Relaxed structures from a DFT study of the I2 stacking fault on (0001) in a random hcp Ru0.833Ta0.167 alloy

They can include metastable forms and reference structures, such as a clean host or a free molecule. Learned potentials proposed many of the starting structures, and made any amorphous part.

The alloy (Ru60Ta12), relaxed in r2SCAN:
72
Lattice="8.2287 -4.7508 0 0 9.5017 0 1.3715 0.7918 13.1598" pbc="T T T"
Ru 5.543 -1.548 1.047
Ta 2.5 7.971 1.027
Ru 8.24 -1.592 1.143
Ru 4.071 0.801 1.079
Ru 6.851 0.768 1.074
Ru 1.382 0.861 1.122
Ru 8.129 3.137 1.115
Ru 5.456 3.201 1.073
Ru 1.315 5.519 1.11
Ru 6.886 5.535 1.096
Ta 4.171 5.58 1.079
Ru 2.745 3.169 1.171
Ta 4.181 -0.841 3.129
Ru 6.892 -0.794 3.24
Ta 5.563 1.663 3.247
Ru 8.233 -3.143 3.297
Ru 2.729 1.577 3.306
Ru 8.278 1.613 3.255
Ru 1.377 3.963 3.262
Ru 4.075 3.956 3.314
Ru 6.848 4.001 3.253
Ru 2.755 6.335 3.261
Ru 5.523 6.304 3.271
Ru 1.293 8.772 3.264
Ru 8.244 -1.577 5.424
Ru 2.732 3.18 5.444
Ru 4.107 5.56 5.397
Ta 2.58 7.944 5.399
Ru 1.352 0.834 5.473
Ru 4.101 0.764 5.471
Ru 6.884 0.797 5.463
Ru 8.17 3.141 5.457
Ru 5.485 3.164 5.479
Ru 1.347 5.516 5.472
Ru 6.869 5.502 5.488
Ta 5.557 -1.586 5.588
Ru 8.22 -3.145 7.6
Ru 2.745 1.55 7.589
Ru 5.494 1.531 7.584
Ru 8.21 1.608 7.599
Ru 1.363 3.934 7.613
Ta 4.211 3.852 7.574
Ru 6.921 3.979 7.647
Ru 1.389 8.676 7.606
Ru 4.108 -0.776 7.69
Ru 6.91 -0.808 7.655
Ta 2.731 6.295 7.736
Ru 5.513 6.309 7.662
Ru 5.471 -1.603 9.756
Ru 8.176 -1.616 9.803
Ta 1.296 0.681 9.828
Ru 6.844 0.791 9.782
Ru 4.089 0.867 9.76
Ru 8.193 3.099 9.815
Ru 6.798 5.542 9.819
Ru 1.336 5.629 9.802
Ru 5.531 3.143 9.852
Ru 4.168 5.543 9.9
Ru 2.808 7.926 9.89
Ta 2.664 3.256 9.955
Ta 5.514 0.009 11.946
Ru 6.932 -2.464 12.018
Ta 8.44 -0.024 11.994
Ru 5.521 4.694 12.018
Ru 4.071 7.089 12.032
Ru 2.732 0.022 12.056
Ru 1.363 2.324 12.146
Ru 4.102 2.411 12.096
Ru 6.857 2.403 12.083
Ru 8.165 4.759 12.11
Ru 1.433 7.207 12.094
Ru 2.822 4.796 12.154

The alloy (Ru60Ta12), relaxed in r2SCAN:
72
Lattice="8.2283 -4.7506 0 0 9.5013 0 -1.3714 -0.7918 13.1585" pbc="T T T"
Ru -0.008 0.035 1.035
Ru 5.406 0.065 1.079
Ru 1.425 2.404 1.094
Ru 6.795 2.351 1.063
Ru 2.742 4.718 1.133
Ru 5.517 4.701 1.138
Ru 0.102 4.82 1.083
Ru 1.357 7.109 1.059
Ta 3.965 -2.364 1.17
Ta 6.962 -2.341 1.247
Ru 2.728 0.057 1.169
Ru 4.15 2.378 1.156
Ta 0.038 7.891 3.186
Ru 6.854 -4.001 3.284
Ru 5.415 -1.617 3.315
Ru 2.739 -1.541 3.332
Ta 6.825 0.607 3.266
Ru 1.341 0.77 3.315
Ru 4.075 0.81 3.303
Ru 0.102 3.16 3.328
Ru 2.751 3.175 3.328
Ru 5.505 3.176 3.313
Ru 1.428 5.55 3.295
Ru 4.137 5.496 3.357
Ta 6.872 -2.264 5.362
Ru 4.152 2.43 5.406
Ru 2.734 4.764 5.45
Ru 4.084 -2.4 5.47
Ru 2.77 -0.03 5.454
Ru 5.483 0.052 5.499
Ru 1.417 2.37 5.496
Ru 6.84 2.373 5.516
Ru 0.037 4.835 5.507
Ru 5.474 4.752 5.5
Ru 1.369 7.126 5.511
Ta 0.04 -0.017 5.577
Ru 2.692 -1.592 7.625
Ta 4.036 0.948 7.582
Ru -0.002 3.167 7.626
Ru 2.749 3.216 7.606
Ru 6.836 -3.943 7.703
Ru 1.334 0.806 7.675
Ru 6.898 0.803 7.653
Ru 5.525 3.193 7.681
Ru 4.12 5.504 7.65
Ru 1.362 5.554 7.693
Ru 0.008 7.889 7.732
Ta 5.433 -1.582 7.799
Ru 4.103 -2.459 9.832
Ru -0.004 -0.012 9.838
Ru 5.496 0.068 9.827
Ta 1.396 2.386 9.842
Ru 6.841 2.374 9.821
Ru -0.026 4.731 9.803
Ru 5.498 4.737 9.83
Ru 2.706 4.755 9.796
Ru 1.346 7.082 9.849
Ru 6.887 -2.402 9.858
Ru 4.127 2.418 9.861
Ta 2.843 -0.178 9.984
Ta 5.477 -1.451 11.945
Ru 6.919 -3.973 12.003
Ru 6.863 0.826 12.042
Ru 5.541 3.139 12.033
Ta 4.086 5.398 11.965
Ru 1.319 5.481 11.959
Ru 0.014 7.939 11.962
Ru 2.642 -1.653 12.094
Ru 1.308 0.746 12.058
Ru 4.106 0.908 12.07
Ru 0.016 3.139 12.109
Ru 2.731 3.158 12.062

The alloy (Ru60Ta12), relaxed in r2SCAN:
72
Lattice="8.2283 -4.7506 0 0 9.5013 0 0 -1.5835 13.1633" pbc="T T T"
Ru 2.762 -1.636 1.005
Ru 4.122 0.824 1.041
Ta 0.144 2.993 1.006
Ru 2.784 3.204 1.039
Ru 8.179 3.188 0.988
Ru 1.361 5.517 1.034
Ru 6.845 -4.011 1.075
Ru 1.384 0.656 1.078
Ru 6.889 0.864 1.066
Ru 5.559 3.178 1.056
Ru 4.047 5.545 1.116
Ta 5.423 -1.475 1.265
Ru 8.209 -4.713 3.213
Ta 1.393 7.118 3.181
Ru 6.787 -2.435 3.291
Ta 8.118 -0.121 3.341
Ru 2.741 -0.003 3.303
Ru 1.477 2.316 3.281
Ru 4.12 2.405 3.348
Ru 6.844 2.428 3.307
Ru 2.757 4.716 3.304
Ru 5.475 4.739 3.339
Ru 4.096 -2.41 3.357
Ru 5.389 0.073 3.398
Ta 0.01 1.724 5.377
Ru 5.464 -3.184 5.526
Ru 4.118 -0.827 5.493
Ru 6.849 -0.755 5.528
Ru 2.781 1.588 5.503
Ru 8.211 1.593 5.519
Ru 5.528 1.665 5.463
Ru 1.402 4.028 5.509
Ru 4.103 3.986 5.496
Ru 6.855 3.972 5.5
Ru 2.734 6.351 5.52
Ta 1.395 -0.783 5.56
Ru 4.059 -2.381 7.623
Ta 5.403 0.147 7.58
Ru 1.365 2.382 7.614
Ru 4.115 2.423 7.591
Ru 5.492 4.703 7.641
Ru 8.199 -4.743 7.694
Ru 2.697 0.02 7.675
Ru 6.896 2.404 7.662
Ru 0.047 4.769 7.653
Ru 2.73 4.766 7.68
Ru 1.373 7.099 7.712
Ta 6.809 -2.377 7.805
Ru 5.459 -3.243 9.825
Ru 1.367 -0.814 9.844
Ru 6.873 -0.71 9.848
Ta 2.765 1.63 9.848
Ru 1.354 3.965 9.833
Ru 4.089 3.97 9.822
Ru 0.046 1.54 9.863
Ru 5.515 1.621 9.901
Ru 8.216 1.583 9.874
Ru 6.859 3.935 9.857
Ru 2.733 6.288 9.863
Ta 4.179 -0.929 10
Ta 6.855 -2.269 11.866
Ru 0.029 -0.029 11.98
Ru 6.87 2.34 12.017
Ru 1.402 2.384 12.01
Ru 2.733 4.731 12.032
Ta 5.472 4.651 12.042
Ru 1.389 7.127 11.979
Ru 4.107 -2.423 12.083
Ru 2.702 -0.008 12.055
Ru 5.475 0.032 12.103
Ru 4.143 2.347 12.069
Ru 0.043 4.767 12.058

The alloy (Ru60Ta12), relaxed in r2SCAN:
72
Lattice="8.2283 -4.7506 0 0 9.5013 0 1.3714 -0.7918 13.1612" pbc="T T T"
Ru 1.373 0.785 1.008
Ru 4.105 0.818 1.031
Ru 6.835 0.75 1.018
Ru 2.778 3.158 1.037
Ru 8.21 3.179 1.03
Ru 1.389 5.602 1.041
Ru 6.86 -3.961 1.06
Ta 8.32 -1.56 1.14
Ru 5.516 3.197 1.089
Ru 4.062 5.554 1.086
Ru 2.696 7.904 1.056
Ta 5.376 -1.576 1.238
Ru 8.135 -3.159 3.237
Ta 1.345 -0.719 3.208
Ru 2.772 1.614 3.194
Ru 5.404 1.579 3.204
Ru 1.497 3.983 3.228
Ru 4.127 3.953 3.217
Ru 6.838 3.989 3.229
Ru 2.767 6.332 3.249
Ru 4.128 -0.721 3.287
Ta 8.173 1.441 3.255
Ru 5.481 6.259 3.279
Ru 6.867 -0.814 3.366
Ta 1.377 2.364 5.34
Ru 6.81 -2.391 5.504
Ru 8.293 -0.05 5.526
Ru 5.577 -0.03 5.475
Ru 4.17 2.378 5.502
Ru 6.863 2.486 5.458
Ru 5.515 4.742 5.516
Ru 2.747 4.821 5.517
Ru 1.353 7.097 5.535
Ru 4.104 7.084 5.518
Ta 2.894 -0.097 5.575
Ru 8.186 4.726 5.551
Ru 5.425 -1.583 7.646
Ta 6.782 0.949 7.6
Ru 2.733 3.17 7.627
Ru 5.479 3.207 7.628
Ru 1.356 0.811 7.69
Ru 4.082 0.818 7.687
Ru 8.27 3.182 7.673
Ru 6.869 5.504 7.681
Ru 1.415 5.563 7.672
Ru 4.106 5.556 7.692
Ta 8.186 -1.569 7.785
Ru 2.741 7.888 7.77
Ru 6.836 -2.448 9.815
Ru 2.731 -0.01 9.844
Ru 8.236 0.086 9.844
Ta 4.129 2.428 9.825
Ru 2.72 4.748 9.837
Ru 8.249 4.725 9.831
Ru 5.457 4.762 9.791
Ru 1.419 2.34 9.865
Ru 6.877 2.42 9.887
Ru 1.358 7.122 9.874
Ru 4.089 7.085 9.864
Ta 5.547 -0.157 9.996
Ta 8.212 -1.493 11.851
Ru 1.395 0.789 12.01
Ta 6.829 5.42 12.02
Ru 4.078 5.547 12.017
Ru 2.744 -1.567 12.05
Ru 5.483 -1.64 12.113
Ru 4.074 0.793 12.062
Ru 6.828 0.851 12.106
Ru 5.495 3.144 12.114
Ru 8.242 3.14 12.051
Ru 2.767 3.176 12.068
Ru 1.411 5.552 12.093

The alloy (Ru60Ta12), relaxed in r2SCAN:
72
Lattice="8.2283 -4.7506 0 0 9.5013 0 -1.3714 0.7918 13.1496" pbc="T T T"
Ru 6.838 0.782 1.032
Ru -0.022 7.922 1.024
Ru 1.379 0.784 1.053
Ru 4.109 0.833 1.071
Ru 2.77 3.156 1.06
Ru 5.514 3.191 1.119
Ru 4.086 5.535 1.123
Ru 6.872 5.514 1.115
Ru 1.395 5.599 1.055
Ru 2.693 7.88 1.058
Ta 5.372 -1.562 1.228
Ta 0.068 3.168 1.187
Ru 2.732 1.569 3.227
Ru 5.464 1.599 3.2
Ru 4.132 3.956 3.232
Ru 2.777 6.328 3.237
Ta 1.382 8.678 3.197
Ru 6.797 -0.808 3.296
Ru 4.081 -0.747 3.278
Ru 0.003 1.56 3.297
Ru 1.432 3.944 3.253
Ru 6.865 3.955 3.257
Ta -0.043 6.163 3.284
Ru 5.504 6.28 3.282
Ru 5.387 -1.632 5.382
Ru 4.137 0.78 5.372
Ru 2.764 3.249 5.376
Ru 5.511 3.224 5.376
Ru 4.135 5.51 5.416
Ru 6.831 5.5 5.433
Ru 2.754 -1.581 5.481
Ru 6.777 0.889 5.499
Ta -0.087 3.361 5.461
Ru 1.459 5.621 5.473
Ru -0.019 7.93 5.5
Ta 1.443 0.852 5.612
Ta 4.069 2.467 7.529
Ru 2.745 4.765 7.609
Ru 6.891 -2.457 7.688
Ru 2.732 -0.091 7.693
Ta 5.563 -0.102 7.671
Ru 1.331 2.387 7.707
Ru 6.923 2.445 7.705
Ru 5.53 4.777 7.708
Ru 0.064 4.859 7.677
Ru 4.117 7.063 7.704
Ru 1.331 7.153 7.663
Ru 0.021 9.469 7.77
Ru 5.506 -3.178 9.847
Ru 4.118 -0.848 9.832
Ru 5.475 1.639 9.806
Ta 1.385 4 9.849
Ru 6.901 -0.842 9.87
Ru -0.012 1.564 9.89
Ru 4.129 3.985 9.899
Ru 6.845 3.961 9.886
Ru -0.033 6.33 9.891
Ru 2.716 6.34 9.85
Ru 1.346 8.668 9.906
Ta 2.799 1.448 9.967
Ta 5.486 0.1 11.849
Ru 6.873 -2.379 12.018
Ru 0.002 0.019 12.028
Ru 5.486 4.734 12.019
Ta 4.08 7.02 11.983
Ru 1.333 7.121 11.994
Ru 2.73 -0.036 12.096
Ru 1.336 2.375 12.084
Ru 4.086 2.435 12.077
Ru 6.885 2.389 12.071
Ru 2.757 4.721 12.085
Ru 0.014 4.75 12.077

The alloy (Ru60Ta12), relaxed in r2SCAN:
72
Lattice="8.2283 -4.7506 0 0 9.5013 0 0 1.5835 13.1566" pbc="T T T"
Ru 1.38 0.793 1.033
Ru 6.84 0.773 1.021
Ru 2.772 3.157 1.049
Ru 8.21 3.181 1.004
Ru 1.392 5.601 1.043
Ru 2.695 7.882 1.026
Ru 4.111 0.835 1.073
Ru 5.502 3.204 1.095
Ru 4.079 5.528 1.104
Ru 6.849 5.525 1.087
Ta 5.358 -1.567 1.242
Ta 0.067 3.188 1.201
Ru 2.735 1.575 3.244
Ru 5.456 1.601 3.24
Ta 1.398 8.682 3.187
Ru 6.808 -0.807 3.304
Ru 4.103 -0.731 3.31
Ta 8.186 1.437 3.257
Ru 0.006 1.531 3.267
Ru 4.124 3.949 3.281
Ru 1.475 3.951 3.284
Ru 6.853 3.971 3.287
Ru 2.788 6.325 3.277
Ru 5.498 6.277 3.314
Ta 0.056 3.258 5.341
Ru 5.456 -1.615 5.436
Ru 4.157 0.771 5.414
Ru 5.514 3.21 5.368
Ru 4.121 5.523 5.423
Ru 2.745 7.93 5.445
Ru 6.862 0.819 5.489
Ru 2.814 3.147 5.461
Ru 8.194 3.171 5.484
Ru 1.406 5.6 5.462
Ru 6.86 5.551 5.455
Ta 1.451 0.766 5.594
Ru 4.013 -0.791 7.617
Ta 5.505 1.659 7.565
Ru 1.41 3.934 7.584
Ru 4.14 3.986 7.603
Ru 6.87 4.045 7.616
Ru 0.072 6.29 7.609
Ru 5.445 6.258 7.58
Ru 2.776 6.356 7.577
Ta 6.835 -0.902 7.716
Ru 0.002 1.556 7.698
Ru 2.741 1.629 7.705
Ru 1.364 8.628 7.672
Ru 5.396 -0.001 9.771
Ru 6.92 2.459 9.817
Ta 2.676 4.843 9.83
Ru 4.114 7.169 9.809
Ru 6.905 -2.461 9.93
Ru 2.749 -0.061 9.893
Ru 1.287 2.37 9.882
Ru 0.001 4.754 9.865
Ru 5.547 4.768 9.888
Ru 8.2 4.777 9.92
Ru 1.358 7.109 9.915
Ta 4.107 2.316 9.992
Ta 6.82 0.905 11.872
Ta 5.449 -1.673 11.999
Ru 0.003 3.195 12.047
Ru 2.724 7.917 12.026
Ru 1.375 0.822 12.057
Ru 4.117 0.759 12.118
Ru 2.702 3.18 12.091
Ru 5.459 3.23 12.1
Ru 1.368 5.543 12.095
Ru 4.121 5.525 12.079
Ru 6.838 5.52 12.079
Ru 0.03 7.925 12.084

The alloy (Ru60Ta12), relaxed in r2SCAN:
72
Lattice="8.2283 -4.7506 0 0 9.5013 0 1.3714 0.7918 13.1551" pbc="T T T"
Ru 6.83 0.784 1.048
Ru 1.397 0.791 1.059
Ru 4.109 0.839 1.119
Ru 2.776 3.152 1.093
Ru 5.506 3.185 1.096
Ru 8.19 3.16 1.077
Ru 4.081 5.533 1.121
Ru 6.854 5.523 1.114
Ru 1.387 5.581 1.059
Ru 2.715 7.867 1.069
Ta 5.362 -1.559 1.213
Ta 8.301 -1.575 1.177
Ru 8.23 -3.22 3.249
Ta 8.177 1.426 3.24
Ru 5.443 1.6 3.245
Ta 1.397 8.683 3.16
Ru 6.793 -0.811 3.298
Ru 4.095 -0.74 3.299
Ru 2.729 1.586 3.253
Ru 1.465 3.949 3.28
Ru 4.115 3.955 3.254
Ru 6.849 3.963 3.265
Ru 2.793 6.32 3.264
Ru 5.494 6.273 3.301
Ta 8.246 -1.471 5.329
Ru 5.448 -1.607 5.447
Ru 4.144 0.775 5.444
Ru 5.507 3.227 5.394
Ru 6.848 0.84 5.481
Ru 2.792 3.168 5.491
Ru 8.208 3.169 5.519
Ru 6.848 5.55 5.48
Ru 1.398 5.625 5.492
Ru 4.106 5.55 5.466
Ru 2.736 7.922 5.505
Ta 1.423 0.781 5.574
Ru 4.082 -0.788 7.599
Ru 8.257 1.599 7.606
Ta 5.418 1.726 7.565
Ru 1.356 3.957 7.577
Ru 4.115 4.007 7.598
Ru 6.892 3.989 7.617
Ru 2.758 6.335 7.627
Ru 5.489 6.303 7.591
Ru 8.199 -3.143 7.656
Ta 6.792 -0.802 7.749
Ru 2.717 1.623 7.677
Ru 1.379 8.682 7.686
Ru 1.391 5.585 9.72
Ru 5.432 -1.656 9.823
Ru 8.259 -1.638 9.808
Ru 1.318 0.776 9.826
Ru 6.896 0.872 9.825
Ru 8.168 3.168 9.783
Ru 6.879 5.495 9.794
Ru 4.155 5.604 9.804
Ru 2.724 7.838 9.799
Ta 2.704 3.25 9.857
Ru 5.534 3.203 9.852
Ta 4.155 0.627 9.961
Ta 8.294 0.074 11.871
Ta 6.841 6.987 12.005
Ru 4.083 7.13 12.032
Ru 2.706 0.005 12.123
Ru 5.541 0.006 12.128
Ru 1.405 2.297 12.052
Ru 4.105 2.392 12.09
Ru 6.772 2.396 12.072
Ru 5.458 4.701 12.063
Ru 8.262 4.714 12.051
Ru 2.835 4.799 12.105
Ru 1.424 7.119 12.098
